Relaxed structures: GeBi4STe6

In GeBi4STe6, one Bi atom in 12 (next to 6 Te) was replaced by Sn or Sb. All runs used one cell of 36 atoms, in which the atoms and the lattice relaxed.

GeBi4STe6 (P-3m1), relaxed in rVV10:
{"group": "P-3m1", "cell": {"a": 4.395, "c": 23.976}, "sites": [["Bi", "2d", "1/3", "2/3", 0.1604], ["Bi", "2d", "1/3", "2/3", 0.4279], ["Ge", "1a", 0, 0, 0], ["S", "1b", 0, 0, 0.5], ["Te", "2c", 0, 0, 0.2346], ["Te", "2d", "1/3", "2/3", 0.6464], ["Te", "2d", "1/3", "2/3", 0.9289]]}

Sn substituting for Bi (next to 6 Te) in GeBi4STe6 (P-3m1), 1 in 12, relaxed in r2SCAN+rVV10:
{"group": "P31m", "cell": {"a": 7.432, "c": 24.023}, "sites": [["Bi", "1a", 0, 0, 0.4273], ["Bi", "2b", "1/3", "2/3", 0.1582], ["Bi", "2b", "1/3", "2/3", 0.4279], ["Bi", "3c", 0, 0.6669, 0.5706], ["Bi", "3c", 0, 0.6685, 0.8442], ["Ge", "3c", 0, 0.3369, 0.0022], ["S", "3c", 0, 0.3321, 0.4992], ["Sn", "1a", 0, 0, 0.1554], ["Te", "1a", 0, 0, 0.6438], ["Te", "1a", 0, 0, 0.9303], ["Te", "2b", "1/3", "2/3", 0.644], ["Te", "2b", "1/3", "2/3", 0.9324], ["Te", "3c", 0, 0.323, 0.2286], ["Te", "3c", 0, 0.3329, 0.7706], ["Te", "3c", 0, 0.6648, 0.3545], ["Te", "3c", 0, 0.6658, 0.0694]]}

Sn substituting for Bi (next to 6 Te) in GeBi4STe6 (P-3m1), 1 in 12, relaxed in rVV10:
{"group": "P31m", "cell": {"a": 7.591, "c": 23.944}, "sites": [["Bi", "1a", 0, 0, 0.4264], ["Bi", "2b", "1/3", "2/3", 0.1622], ["Bi", "2b", "1/3", "2/3", 0.4272], ["Bi", "3c", 0, 0.667, 0.572], ["Bi", "3c", 0, 0.6686, 0.84], ["Ge", "3c", 0, 0.3371, 0.002], ["S", "3c", 0, 0.3322, 0.4995], ["Sn", "1a", 0, 0, 0.1601], ["Te", "1a", 0, 0, 0.6466], ["Te", "1a", 0, 0, 0.9274], ["Te", "2b", "1/3", "2/3", 0.6467], ["Te", "2b", "1/3", "2/3", 0.9294], ["Te", "3c", 0, 0.3264, 0.2342], ["Te", "3c", 0, 0.333, 0.765], ["Te", "3c", 0, 0.6647, 0.3524], ["Te", "3c", 0, 0.6649, 0.0709]]}

Sb substituting for Bi (next to 6 Te) in GeBi4STe6 (P-3m1), 1 in 12, relaxed in r2SCAN+rVV10:
{"group": "P31m", "cell": {"a": 7.441, "c": 24.082}, "sites": [["Bi", "1a", 0, 0, 0.4281], ["Bi", "2b", "1/3", "2/3", 0.1552], ["Bi", "2b", "1/3", "2/3", 0.4286], ["Bi", "3c", 0, 0.6667, 0.5706], ["Bi", "3c", 0, 0.6683, 0.8442], ["Ge", "3c", 0, 0.3372, 0.001], ["S", "3c", 0, 0.3323, 0.4995], ["Sb", "1a", 0, 0, 0.1582], ["Te", "1a", 0, 0, 0.6436], ["Te", "1a", 0, 0, 0.9318], ["Te", "2b", "1/3", "2/3", 0.6437], ["Te", "2b", "1/3", "2/3", 0.9319], ["Te", "3c", 0, 0.3237, 0.2281], ["Te", "3c", 0, 0.3336, 0.7711], ["Te", "3c", 0, 0.6652, 0.3554], ["Te", "3c", 0, 0.6676, 0.0699]]}

Sb substituting for Bi (next to 6 Te) in GeBi4STe6 (P-3m1), 1 in 12, relaxed in rVV10:
{"group": "P31m", "cell": {"a": 7.6, "c": 23.961}, "sites": [["Bi", "1a", 0, 0, 0.427], ["Bi", "2b", "1/3", "2/3", 0.1593], ["Bi", "2b", "1/3", "2/3", 0.4275], ["Bi", "3c", 0, 0.6668, 0.5719], ["Bi", "3c", 0, 0.6683, 0.8401], ["Ge", "3c", 0, 0.3372, 0.0009], ["S", "3c", 0, 0.3322, 0.4995], ["Sb", "1a", 0, 0, 0.1624], ["Te", "1a", 0, 0, 0.6463], ["Te", "1a", 0, 0, 0.9293], ["Te", "2b", "1/3", "2/3", 0.6463], ["Te", "2b", "1/3", "2/3", 0.9295], ["Te", "3c", 0, 0.3254, 0.2336], ["Te", "3c", 0, 0.3336, 0.7657], ["Te", "3c", 0, 0.6651, 0.3529], ["Te", "3c", 0, 0.6677, 0.072]]}
